Relaxed structures from a DFT study of Mo(cyclo[CCHCHCHCH])Cp adsorbed on Mo/N-terminated β-Mo2N(001)

They can include metastable forms and reference structures, such as a clean host or a free molecule. Learned potentials proposed many of the starting structures, and made any amorphous part.

A slab (C10H9Mo109N54), relaxed in rev-vdW-DF2 with the first 108 atoms held:
182
Lattice="12.7318 0 0 0 12.7318 0 0 0 27.5" pbc="T T F"
Mo 2.132 0 6
Mo 6.376 0 6
Mo 10.62 0 6
Mo 2.132 4.244 6
Mo 6.376 4.244 6
Mo 10.62 4.244 6
Mo 2.132 8.488 6
Mo 6.376 8.488 6
Mo 10.62 8.488 6
N 0.01 0 6.094
N 4.254 0 6.094
N 8.498 0 6.094
N 0.01 4.244 6.094
N 4.254 4.244 6.094
N 8.498 4.244 6.094
N 0.01 8.488 6.094
N 4.254 8.488 6.094
N 8.498 8.488 6.094
Mo 0.01 2.122 6.189
Mo 4.254 2.122 6.189
Mo 8.498 2.122 6.189
Mo 0.01 6.366 6.189
Mo 4.254 6.366 6.189
Mo 8.498 6.366 6.189
Mo 0.01 10.61 6.189
Mo 4.254 10.61 6.189
Mo 8.498 10.61 6.189
Mo 2.132 2.122 7.997
Mo 6.376 2.122 7.997
Mo 10.62 2.122 7.997
Mo 2.132 6.366 7.997
Mo 6.376 6.366 7.997
Mo 10.62 6.366 7.997
Mo 2.132 10.61 7.997
Mo 6.376 10.61 7.997
Mo 10.62 10.61 7.997
N 2.132 0 8.091
N 6.376 0 8.091
N 10.62 0 8.091
N 2.132 4.244 8.091
N 6.376 4.244 8.091
N 10.62 4.244 8.091
N 2.132 8.488 8.091
N 6.376 8.488 8.091
N 10.62 8.488 8.091
Mo 0.01 0 8.185
Mo 4.254 0 8.185
Mo 8.498 0 8.185
Mo 0.01 4.244 8.185
Mo 4.254 4.244 8.185
Mo 8.498 4.244 8.185
Mo 0.01 8.488 8.185
Mo 4.254 8.488 8.185
Mo 8.498 8.488 8.185
Mo 0.01 2.122 9.993
Mo 4.254 2.122 9.993
Mo 8.498 2.122 9.993
Mo 0.01 6.366 9.993
Mo 4.254 6.366 9.993
Mo 8.498 6.366 9.993
Mo 0.01 10.61 9.993
Mo 4.254 10.61 9.993
Mo 8.498 10.61 9.993
N 2.132 2.122 10.088
N 6.376 2.122 10.088
N 10.62 2.122 10.088
N 2.132 6.366 10.088
N 6.376 6.366 10.088
N 10.62 6.366 10.088
N 2.132 10.61 10.088
N 6.376 10.61 10.088
N 10.62 10.61 10.088
Mo 2.132 0 10.182
Mo 6.376 0 10.182
Mo 10.62 0 10.182
Mo 2.132 4.244 10.182
Mo 6.376 4.244 10.182
Mo 10.62 4.244 10.182
Mo 2.132 8.488 10.182
Mo 6.376 8.488 10.182
Mo 10.62 8.488 10.182
Mo 0.01 0 11.99
Mo 4.254 0 11.99
Mo 8.498 0 11.99
Mo 0.01 4.244 11.99
Mo 4.254 4.244 11.99
Mo 8.498 4.244 11.99
Mo 0.01 8.488 11.99
Mo 4.254 8.488 11.99
Mo 8.498 8.488 11.99
N 0.01 2.122 12.084
N 4.254 2.122 12.084
N 8.498 2.122 12.084
N 0.01 6.366 12.084
N 4.254 6.366 12.084
N 8.498 6.366 12.084
N 0.01 10.61 12.084
N 4.254 10.61 12.084
N 8.498 10.61 12.084
Mo 2.132 2.122 12.178
Mo 6.376 2.122 12.178
Mo 10.62 2.122 12.178
Mo 2.132 6.366 12.178
Mo 6.376 6.366 12.178
Mo 10.62 6.366 12.178
Mo 2.132 10.61 12.178
Mo 6.376 10.61 12.178
Mo 10.62 10.61 12.178
N 0.013 0.005 14.047
N 0.013 4.242 14.045
N 8.5 4.245 14.05
N 8.503 8.485 14.042
Mo 2.11 0 14.136
N 8.507 0.007 14.06
Mo 10.626 0.02 14.105
Mo 2.139 4.247 14.135
N 4.258 4.248 14.053
Mo 10.62 4.237 14.14
Mo 6.376 4.262 14.143
Mo 10.634 8.441 14.095
N 0.013 8.481 14.052
Mo 2.119 8.485 14.143
N 4.255 8.493 14.054
N 4.259 12.728 14.05
Mo 6.392 8.502 14.168
Mo 0.039 10.603 14.246
Mo 4.275 10.617 14.238
Mo 8.406 10.621 14.213
Mo 6.396 12.727 14.159
Mo 4.251 2.126 14.255
Mo 8.518 2.115 14.25
Mo 12.722 2.122 14.253
Mo 0.002 6.356 14.253
Mo 4.258 6.372 14.26
Mo 8.524 6.365 14.251
Mo 4.22 0.045 16.042
Mo 2.14 2.14 15.965
Mo 10.618 2.114 15.969
Mo 6.374 2.158 15.956
Mo 4.255 4.247 16.05
Mo 8.508 4.24 16.039
Mo 12.727 4.235 16.035
Mo 10.628 6.344 15.97
Mo 2.146 6.354 15.972
Mo 6.393 6.369 15.975
Mo 4.264 8.469 16.048
Mo 6.431 10.62 15.999
Mo 0.057 8.57 16.104
Mo 8.498 8.561 16.07
Mo 2.153 10.615 16.082
Mo 10.558 10.599 16.098
Mo 0.018 12.628 16.099
Mo 8.409 12.625 16.142
N 10.576 0.055 16.186
N 10.639 8.377 16.19
N 2.125 0.057 16.267
N 6.288 0.067 16.289
N 2.125 4.247 16.297
N 10.62 4.22 16.319
N 6.382 4.267 16.306
N 2.173 8.442 16.278
N 6.365 8.486 16.314
C 8.99 10.06 17.754
C 7.922 11.085 17.825
Mo 12.539 10.603 17.874
H 6.874 10.771 18.11
H 8.759 9.015 18.151
C 1.996 10.633 18.216
C 10.209 10.675 18.397
C 8.459 12.232 18.571
H 1.676 0.094 18.703
H 1.749 8.44 18.725
H 7.87 0.335 18.95
C 1.498 9.475 18.939
C 1.454 11.786 18.923
C 9.77 11.951 18.942
H 10.799 9.994 19.065
H 10.406 12.61 19.532
C 0.641 9.911 19.99
C 0.609 11.333 19.979
H 0.091 9.268 20.677
H 0.038 11.961 20.662

A slab (C10H9Mo109N54), relaxed in rev-vdW-DF2 with the first 108 atoms held:
182
Lattice="12.7318 0 0 0 12.7318 0 0 0 27.5" pbc="T T F"
Mo 2.132 0 6
Mo 6.376 0 6
Mo 10.62 0 6
Mo 2.132 4.244 6
Mo 6.376 4.244 6
Mo 10.62 4.244 6
Mo 2.132 8.488 6
Mo 6.376 8.488 6
Mo 10.62 8.488 6
N 0.01 0 6.094
N 4.254 0 6.094
N 8.498 0 6.094
N 0.01 4.244 6.094
N 4.254 4.244 6.094
N 8.498 4.244 6.094
N 0.01 8.488 6.094
N 4.254 8.488 6.094
N 8.498 8.488 6.094
Mo 0.01 2.122 6.189
Mo 4.254 2.122 6.189
Mo 8.498 2.122 6.189
Mo 0.01 6.366 6.189
Mo 4.254 6.366 6.189
Mo 8.498 6.366 6.189
Mo 0.01 10.61 6.189
Mo 4.254 10.61 6.189
Mo 8.498 10.61 6.189
Mo 2.132 2.122 7.997
Mo 6.376 2.122 7.997
Mo 10.62 2.122 7.997
Mo 2.132 6.366 7.997
Mo 6.376 6.366 7.997
Mo 10.62 6.366 7.997
Mo 2.132 10.61 7.997
Mo 6.376 10.61 7.997
Mo 10.62 10.61 7.997
N 2.132 0 8.091
N 6.376 0 8.091
N 10.62 0 8.091
N 2.132 4.244 8.091
N 6.376 4.244 8.091
N 10.62 4.244 8.091
N 2.132 8.488 8.091
N 6.376 8.488 8.091
N 10.62 8.488 8.091
Mo 0.01 0 8.185
Mo 4.254 0 8.185
Mo 8.498 0 8.185
Mo 0.01 4.244 8.185
Mo 4.254 4.244 8.185
Mo 8.498 4.244 8.185
Mo 0.01 8.488 8.185
Mo 4.254 8.488 8.185
Mo 8.498 8.488 8.185
Mo 0.01 2.122 9.993
Mo 4.254 2.122 9.993
Mo 8.498 2.122 9.993
Mo 0.01 6.366 9.993
Mo 4.254 6.366 9.993
Mo 8.498 6.366 9.993
Mo 0.01 10.61 9.993
Mo 4.254 10.61 9.993
Mo 8.498 10.61 9.993
N 2.132 2.122 10.088
N 6.376 2.122 10.088
N 10.62 2.122 10.088
N 2.132 6.366 10.088
N 6.376 6.366 10.088
N 10.62 6.366 10.088
N 2.132 10.61 10.088
N 6.376 10.61 10.088
N 10.62 10.61 10.088
Mo 2.132 0 10.182
Mo 6.376 0 10.182
Mo 10.62 0 10.182
Mo 2.132 4.244 10.182
Mo 6.376 4.244 10.182
Mo 10.62 4.244 10.182
Mo 2.132 8.488 10.182
Mo 6.376 8.488 10.182
Mo 10.62 8.488 10.182
Mo 0.01 0 11.99
Mo 4.254 0 11.99
Mo 8.498 0 11.99
Mo 0.01 4.244 11.99
Mo 4.254 4.244 11.99
Mo 8.498 4.244 11.99
Mo 0.01 8.488 11.99
Mo 4.254 8.488 11.99
Mo 8.498 8.488 11.99
N 0.01 2.122 12.084
N 4.254 2.122 12.084
N 8.498 2.122 12.084
N 0.01 6.366 12.084
N 4.254 6.366 12.084
N 8.498 6.366 12.084
N 0.01 10.61 12.084
N 4.254 10.61 12.084
N 8.498 10.61 12.084
Mo 2.132 2.122 12.178
Mo 6.376 2.122 12.178
Mo 10.62 2.122 12.178
Mo 2.132 6.366 12.178
Mo 6.376 6.366 12.178
Mo 10.62 6.366 12.178
Mo 2.132 10.61 12.178
Mo 6.376 10.61 12.178
Mo 10.62 10.61 12.178
N 4.257 0.009 14.042
N 0.006 4.253 14.034
N 0.005 8.489 14.033
N 4.254 8.475 14.036
N 0.022 0.001 14.051
Mo 6.372 0.012 14.133
N 8.518 0.01 14.063
N 4.246 4.236 14.056
N 8.497 4.247 14.065
Mo 2.124 4.261 14.14
Mo 2.15 8.42 14.064
N 8.49 8.494 14.064
Mo 2.128 12.728 14.083
Mo 12.722 2.113 14.233
Mo 6.377 4.229 14.156
Mo 10.634 4.232 14.157
Mo 6.342 8.494 14.171
Mo 10.612 8.482 14.151
Mo 4.277 10.627 14.242
Mo 12.688 10.628 14.237
Mo 10.661 12.73 14.181
Mo 4.301 2.122 14.258
Mo 8.462 2.128 14.255
Mo 0.044 6.37 14.254
Mo 4.224 6.385 14.269
Mo 8.501 6.37 14.261
Mo 8.505 10.612 14.263
Mo 2.104 10.609 15.941
Mo 6.382 2.143 15.971
Mo 10.677 2.11 16.017
Mo 4.313 4.278 16.046
Mo 10.616 6.344 15.972
Mo 2.126 6.392 15.98
Mo 6.379 6.393 15.971
Mo 12.702 8.502 16.016
Mo 6.408 10.602 15.951
Mo 10.606 10.58 15.976
Mo 8.457 0.011 16.052
Mo 2.056 2.158 16.106
Mo 0.043 4.163 16.072
Mo 8.477 4.283 16.061
Mo 8.519 8.466 16.06
Mo 4.212 8.669 16.142
Mo 4.358 12.73 16.085
N 2.085 0.068 16.176
Mo 12.624 0.1 16.173
N 2.08 8.479 16.199
N 6.388 0.021 16.338
N 10.616 4.247 16.29
N 2.208 4.337 16.267
N 6.396 4.257 16.348
N 6.375 8.499 16.318
N 10.617 8.461 16.331
N 10.502 12.646 16.333
C 12.193 1.615 17.818
C 0.499 2.674 17.776
C 3.855 9.849 18.006
Mo 2.669 11.959 18.003
H 11.117 1.885 18.081
H 0.234 3.741 18.11
H 5.663 11.212 18.325
C 1.713 2.123 18.381
C 0.031 0.449 18.497
C 4.638 10.931 18.596
H 1.866 9.078 18.726
H 2.466 2.762 18.847
C 2.687 9.78 18.86
C 1.396 0.791 18.961
H 12.149 12.452 19.027
C 4.007 11.412 19.797
C 2.792 10.698 19.949
H 1.597 0.673 20.037
H 4.394 12.185 20.458
H 2.058 10.831 20.742

A slab (C10H9Mo109N54), relaxed in rev-vdW-DF2 with the first 108 atoms held:
182
Lattice="12.7318 0 0 0 12.7318 0 0 0 27.5" pbc="T T F"
Mo 2.132 0 6
Mo 6.376 0 6
Mo 10.62 0 6
Mo 2.132 4.244 6
Mo 6.376 4.244 6
Mo 10.62 4.244 6
Mo 2.132 8.488 6
Mo 6.376 8.488 6
Mo 10.62 8.488 6
N 0.01 0 6.094
N 4.254 0 6.094
N 8.498 0 6.094
N 0.01 4.244 6.094
N 4.254 4.244 6.094
N 8.498 4.244 6.094
N 0.01 8.488 6.094
N 4.254 8.488 6.094
N 8.498 8.488 6.094
Mo 0.01 2.122 6.189
Mo 4.254 2.122 6.189
Mo 8.498 2.122 6.189
Mo 0.01 6.366 6.189
Mo 4.254 6.366 6.189
Mo 8.498 6.366 6.189
Mo 0.01 10.61 6.189
Mo 4.254 10.61 6.189
Mo 8.498 10.61 6.189
Mo 2.132 2.122 7.997
Mo 6.376 2.122 7.997
Mo 10.62 2.122 7.997
Mo 2.132 6.366 7.997
Mo 6.376 6.366 7.997
Mo 10.62 6.366 7.997
Mo 2.132 10.61 7.997
Mo 6.376 10.61 7.997
Mo 10.62 10.61 7.997
N 2.132 0 8.091
N 6.376 0 8.091
N 10.62 0 8.091
N 2.132 4.244 8.091
N 6.376 4.244 8.091
N 10.62 4.244 8.091
N 2.132 8.488 8.091
N 6.376 8.488 8.091
N 10.62 8.488 8.091
Mo 0.01 0 8.185
Mo 4.254 0 8.185
Mo 8.498 0 8.185
Mo 0.01 4.244 8.185
Mo 4.254 4.244 8.185
Mo 8.498 4.244 8.185
Mo 0.01 8.488 8.185
Mo 4.254 8.488 8.185
Mo 8.498 8.488 8.185
Mo 0.01 2.122 9.993
Mo 4.254 2.122 9.993
Mo 8.498 2.122 9.993
Mo 0.01 6.366 9.993
Mo 4.254 6.366 9.993
Mo 8.498 6.366 9.993
Mo 0.01 10.61 9.993
Mo 4.254 10.61 9.993
Mo 8.498 10.61 9.993
N 2.132 2.122 10.088
N 6.376 2.122 10.088
N 10.62 2.122 10.088
N 2.132 6.366 10.088
N 6.376 6.366 10.088
N 10.62 6.366 10.088
N 2.132 10.61 10.088
N 6.376 10.61 10.088
N 10.62 10.61 10.088
Mo 2.132 0 10.182
Mo 6.376 0 10.182
Mo 10.62 0 10.182
Mo 2.132 4.244 10.182
Mo 6.376 4.244 10.182
Mo 10.62 4.244 10.182
Mo 2.132 8.488 10.182
Mo 6.376 8.488 10.182
Mo 10.62 8.488 10.182
Mo 0.01 0 11.99
Mo 4.254 0 11.99
Mo 8.498 0 11.99
Mo 0.01 4.244 11.99
Mo 4.254 4.244 11.99
Mo 8.498 4.244 11.99
Mo 0.01 8.488 11.99
Mo 4.254 8.488 11.99
Mo 8.498 8.488 11.99
N 0.01 2.122 12.084
N 4.254 2.122 12.084
N 8.498 2.122 12.084
N 0.01 6.366 12.084
N 4.254 6.366 12.084
N 8.498 6.366 12.084
N 0.01 10.61 12.084
N 4.254 10.61 12.084
N 8.498 10.61 12.084
Mo 2.132 2.122 12.178
Mo 6.376 2.122 12.178
Mo 10.62 2.122 12.178
Mo 2.132 6.366 12.178
Mo 6.376 6.366 12.178
Mo 10.62 6.366 12.178
Mo 2.132 10.61 12.178
Mo 6.376 10.61 12.178
Mo 10.62 10.61 12.178
N 4.252 0.008 14.044
N 0.007 4.242 14.047
N 4.257 8.497 14.037
N 8.502 8.494 14.049
N 0.007 0.007 14.051
Mo 2.122 0.068 14.081
Mo 2.132 4.246 14.138
Mo 6.376 4.243 14.139
N 8.496 4.243 14.054
Mo 10.612 4.247 14.137
N 4.253 4.259 14.051
N 0.008 8.48 14.051
Mo 2.129 8.47 14.086
Mo 6.369 8.497 14.142
Mo 10.638 8.485 14.149
N 8.502 12.728 14.052
Mo 10.636 0.004 14.15
Mo 4.234 2.136 14.239
Mo 4.364 10.596 14.233
Mo 8.488 10.61 14.246
Mo 6.369 12.73 14.151
Mo 0.017 2.127 14.253
Mo 8.5 2.117 14.263
Mo 0.004 6.362 14.25
Mo 4.241 6.381 14.262
Mo 8.51 6.364 14.263
Mo 12.725 10.613 14.252
Mo 8.496 0.023 16.047
Mo 2.131 2.135 15.964
Mo 6.356 2.126 15.97
Mo 10.609 2.128 15.975
Mo 0.011 4.247 16.037
Mo 4.239 4.248 16.043
Mo 2.114 6.344 15.955
Mo 6.379 6.34 15.967
Mo 10.614 6.357 15.975
Mo 8.51 8.459 16.042
Mo 2.213 10.605 16.024
Mo 6.269 10.6 16.024
Mo 8.505 4.24 16.053
Mo 4.265 8.448 16.112
Mo 0 8.582 16.099
Mo 10.629 10.607 16.103
Mo 12.722 12.64 16.105
Mo 4.265 12.7 16.074
N 2.133 0.094 16.179
N 2.133 8.407 16.157
N 6.403 0.021 16.291
N 10.596 0.045 16.289
N 2.124 4.249 16.314
N 6.368 4.233 16.297
N 10.624 4.243 16.304
N 6.419 8.444 16.259
N 10.609 8.441 16.287
Mo 0.331 10.621 17.872
C 3.941 11.37 17.864
C 5.214 10.621 18.093
C 2.768 10.452 18.169
C 10.869 10.603 18.233
H 3.862 12.41 18.288
C 3.43 9.15 18.481
C 4.807 9.274 18.483
H 11.139 0.063 18.737
H 11.18 8.409 18.719
H 6.005 11.12 18.672
H 2.882 8.265 18.808
H 5.498 8.493 18.804
C 11.417 9.448 18.931
C 11.393 11.759 18.943
H 2.115 10.844 19.016
C 12.285 9.894 19.971
C 12.27 11.319 19.978
H 0.133 9.261 20.641
H 0.101 11.958 20.656

A slab (C10H9Mo109N54), relaxed in rev-vdW-DF2 with the first 108 atoms held:
182
Lattice="12.7318 0 0 0 12.7318 0 0 0 27.5" pbc="T T F"
Mo 2.132 0 6
Mo 6.376 0 6
Mo 10.62 0 6
Mo 2.132 4.244 6
Mo 6.376 4.244 6
Mo 10.62 4.244 6
Mo 2.132 8.488 6
Mo 6.376 8.488 6
Mo 10.62 8.488 6
N 0.01 0 6.094
N 4.254 0 6.094
N 8.498 0 6.094
N 0.01 4.244 6.094
N 4.254 4.244 6.094
N 8.498 4.244 6.094
N 0.01 8.488 6.094
N 4.254 8.488 6.094
N 8.498 8.488 6.094
Mo 0.01 2.122 6.189
Mo 4.254 2.122 6.189
Mo 8.498 2.122 6.189
Mo 0.01 6.366 6.189
Mo 4.254 6.366 6.189
Mo 8.498 6.366 6.189
Mo 0.01 10.61 6.189
Mo 4.254 10.61 6.189
Mo 8.498 10.61 6.189
Mo 2.132 2.122 7.997
Mo 6.376 2.122 7.997
Mo 10.62 2.122 7.997
Mo 2.132 6.366 7.997
Mo 6.376 6.366 7.997
Mo 10.62 6.366 7.997
Mo 2.132 10.61 7.997
Mo 6.376 10.61 7.997
Mo 10.62 10.61 7.997
N 2.132 0 8.091
N 6.376 0 8.091
N 10.62 0 8.091
N 2.132 4.244 8.091
N 6.376 4.244 8.091
N 10.62 4.244 8.091
N 2.132 8.488 8.091
N 6.376 8.488 8.091
N 10.62 8.488 8.091
Mo 0.01 0 8.185
Mo 4.254 0 8.185
Mo 8.498 0 8.185
Mo 0.01 4.244 8.185
Mo 4.254 4.244 8.185
Mo 8.498 4.244 8.185
Mo 0.01 8.488 8.185
Mo 4.254 8.488 8.185
Mo 8.498 8.488 8.185
Mo 0.01 2.122 9.993
Mo 4.254 2.122 9.993
Mo 8.498 2.122 9.993
Mo 0.01 6.366 9.993
Mo 4.254 6.366 9.993
Mo 8.498 6.366 9.993
Mo 0.01 10.61 9.993
Mo 4.254 10.61 9.993
Mo 8.498 10.61 9.993
N 2.132 2.122 10.088
N 6.376 2.122 10.088
N 10.62 2.122 10.088
N 2.132 6.366 10.088
N 6.376 6.366 10.088
N 10.62 6.366 10.088
N 2.132 10.61 10.088
N 6.376 10.61 10.088
N 10.62 10.61 10.088
Mo 2.132 0 10.182
Mo 6.376 0 10.182
Mo 10.62 0 10.182
Mo 2.132 4.244 10.182
Mo 6.376 4.244 10.182
Mo 10.62 4.244 10.182
Mo 2.132 8.488 10.182
Mo 6.376 8.488 10.182
Mo 10.62 8.488 10.182
Mo 0.01 0 11.99
Mo 4.254 0 11.99
Mo 8.498 0 11.99
Mo 0.01 4.244 11.99
Mo 4.254 4.244 11.99
Mo 8.498 4.244 11.99
Mo 0.01 8.488 11.99
Mo 4.254 8.488 11.99
Mo 8.498 8.488 11.99
N 0.01 2.122 12.084
N 4.254 2.122 12.084
N 8.498 2.122 12.084
N 0.01 6.366 12.084
N 4.254 6.366 12.084
N 8.498 6.366 12.084
N 0.01 10.61 12.084
N 4.254 10.61 12.084
N 8.498 10.61 12.084
Mo 2.132 2.122 12.178
Mo 6.376 2.122 12.178
Mo 10.62 2.122 12.178
Mo 2.132 6.366 12.178
Mo 6.376 6.366 12.178
Mo 10.62 6.366 12.178
Mo 2.132 10.61 12.178
Mo 6.376 10.61 12.178
Mo 10.62 10.61 12.178
Mo 6.378 8.5 13.927
N 4.247 4.231 14.032
N 0.005 0 14.058
Mo 2.135 0.003 14.144
N 4.252 0 14.05
Mo 6.374 0.047 14.103
N 8.493 0 14.05
Mo 6.355 4.23 14.119
N 0.004 4.252 14.057
Mo 2.146 4.27 14.123
N 8.489 4.252 14.056
N 0.02 8.483 14.057
Mo 2.151 8.487 14.125
N 4.269 8.473 14.082
N 8.5 8.481 14.074
Mo 10.616 12.723 14.148
Mo 10.62 4.271 14.163
Mo 10.618 8.482 14.155
Mo 0.028 2.121 14.257
Mo 4.276 2.136 14.275
Mo 8.46 2.12 14.261
Mo 4.23 6.352 14.252
Mo 8.557 6.364 14.257
Mo 12.727 6.361 14.262
Mo 0.014 10.611 14.26
Mo 4.23 10.588 14.255
Mo 8.505 10.589 14.26
N 6.366 8.455 15.944
Mo 2.109 2.122 15.964
Mo 6.384 2.074 15.989
Mo 10.618 2.11 15.955
Mo 8.543 4.223 16.049
Mo 10.62 6.359 15.982
Mo 12.675 8.495 16.048
Mo 2.107 10.637 15.974
Mo 6.343 10.595 16.001
Mo 10.619 10.618 15.967
Mo 4.263 12.711 16.038
Mo 8.488 12.715 16.039
Mo 0.019 0.013 16.056
Mo 12.711 4.195 16.051
Mo 4.308 4.342 16.118
Mo 2.184 6.355 16.053
Mo 6.297 6.36 16.096
Mo 4.18 8.412 16.135
Mo 8.565 8.444 16.113
N 6.459 4.128 16.227
N 2.122 4.212 16.218
N 2.015 8.573 16.24
N 2.144 0.019 16.315
N 10.634 4.242 16.35
N 6.374 12.699 16.313
N 10.617 12.726 16.31
N 10.613 8.483 16.391
C 5.004 7.172 18.005
Mo 6.528 8.714 17.956
C 5.167 5.705 18.112
C 3.561 7.361 18.164
C 3.899 5.072 18.352
H 6.112 5.234 18.406
C 2.878 6.109 18.352
H 3.109 8.318 18.448
H 3.782 4.119 18.87
H 1.94 6.016 18.903
H 9.238 9.66 19.037
H 7.247 11.512 18.965
C 7.162 10.487 19.313
C 8.208 9.512 19.351
C 5.995 9.899 19.9
C 7.682 8.329 19.963
H 5.028 10.381 20.013
H 8.223 7.4 20.124
C 6.328 8.579 20.311
H 5.646 7.865 20.764
